Relaxed structures: InP/Zn0.5Cd0.5Se on InP(110)

Each layer is strained to the substrate's lattice, and an alloy is one quasirandom cell.

A superlattice of the two layers (Cd16In32P32Se32Zn16), relaxed in r2SCAN:
128
Lattice="8.3226 0 0 0 11.77 0 0 0 33.2439" pbc="T T T"
P 2.076 4.36 0.982
P 6.237 4.43 1.103
In 0.015 5.817 1.132
P 2.073 10.312 1.075
P 6.243 10.348 1.08
In 4.137 5.818 1.172
In 0.012 11.757 1.188
In 4.143 11.756 1.163
In 2.08 2.983 3.125
P 0.002 7.394 3.129
In 6.238 8.867 3.142
P 0 1.521 3.197
P 4.158 1.513 3.182
In 6.238 2.98 3.175
P 4.153 7.394 3.162
In 2.078 8.869 3.16
In 4.161 0.021 5.248
P 2.079 4.451 5.214
In 4.16 5.922 5.248
In 8.321 5.923 5.224
P 6.241 10.317 5.241
In 8.32 0.023 5.26
P 6.241 4.452 5.253
P 2.079 10.323 5.253
P 0 1.502 7.331
P 4.161 1.506 7.314
In 2.079 2.976 7.297
In 6.243 2.975 7.325
P 0.001 7.379 7.318
P 4.16 7.383 7.333
In 6.243 8.849 7.32
In 2.079 8.851 7.33
In 0.003 0.028 9.41
In 4.16 0.028 9.386
P 2.081 4.435 9.389
P 6.244 4.439 9.407
In 0.003 5.909 9.404
In 4.161 5.906 9.411
P 2.082 10.326 9.406
P 6.243 10.33 9.391
P 0.003 1.486 11.498
P 4.163 1.486 11.467
In 2.083 2.961 11.468
In 6.244 2.959 11.479
P 0.002 7.387 11.483
P 4.164 7.381 11.488
In 2.085 8.855 11.485
In 6.243 8.855 11.463
P 2.078 4.46 13.532
P 6.251 4.451 13.545
In 0.002 0.021 13.589
In 4.166 0.021 13.553
In 0 5.925 13.573
In 4.167 5.921 13.582
P 2.083 10.312 13.581
P 6.246 10.31 13.555
In 2.068 2.922 15.544
P 4.163 1.523 15.589
In 6.267 2.918 15.565
In 2.068 8.749 15.588
In 6.261 8.751 15.561
P 0.012 1.452 15.692
P 0.003 7.287 15.724
P 4.164 7.322 15.706
Zn 0.025 0.086 17.582
Cd 4.127 0.063 17.627
Zn 0.026 5.911 17.619
Zn 4.137 5.917 17.569
Se 2.084 4.476 17.723
Se 6.242 4.522 17.708
Se 6.357 10.371 17.661
Se 1.959 10.28 17.774
Se 0.001 1.582 19.567
Se 4.052 7.314 19.6
Se 4.166 1.712 19.702
Zn 2.047 2.98 19.706
Zn 6.281 2.998 19.651
Zn 2.043 8.72 19.692
Cd 6.295 8.702 19.712
Se 0.124 7.179 19.756
Cd 4.112 0.049 21.741
Cd 0.042 0.066 21.729
Se 6.353 4.38 21.663
Cd 4.113 5.781 21.747
Se 2.074 10.151 21.669
Se 1.96 4.251 21.818
Zn 0.038 5.767 21.778
Se 6.243 10.288 21.799
Se 4.051 1.575 23.881
Zn 2.049 2.963 23.929
Cd 6.289 2.972 23.902
Se 0.003 7.063 23.876
Cd 2.035 8.747 23.903
Cd 6.295 8.743 23.922
Se 0.125 1.451 23.98
Se 4.163 7.2 23.971
Zn 0.033 0.047 25.988
Cd 4.114 0.026 26.009
Se 2.084 4.389 25.952
Se 6.235 4.512 26.05
Zn 0.036 5.781 25.981
Zn 4.121 5.808 25.971
Se 6.358 10.406 25.965
Se 1.951 10.275 26.059
Se 0.001 1.601 27.886
Se 4.049 7.322 27.891
Se 4.163 1.714 28.038
Zn 2.05 2.987 27.989
Zn 6.276 2.997 27.969
Se 0.126 7.182 28.012
Zn 2.042 8.729 27.966
Cd 6.295 8.715 27.994
Cd 0.042 0.043 30.014
Se 6.353 4.37 29.987
Zn 0.041 5.762 30.04
Cd 4.112 5.767 30.025
Se 2.074 10.142 29.955
Cd 4.108 0.032 30.063
Se 1.964 4.238 30.12
Se 6.24 10.28 30.102
Se -0.001 7.165 32.078
Se 0.109 1.488 32.241
Se 4.041 1.531 32.245
Se 4.162 7.258 32.209
Zn 2.052 3.021 32.306
Cd 6.255 3.022 32.27
Cd 6.278 8.848 32.314
Cd 2.046 8.856 32.27
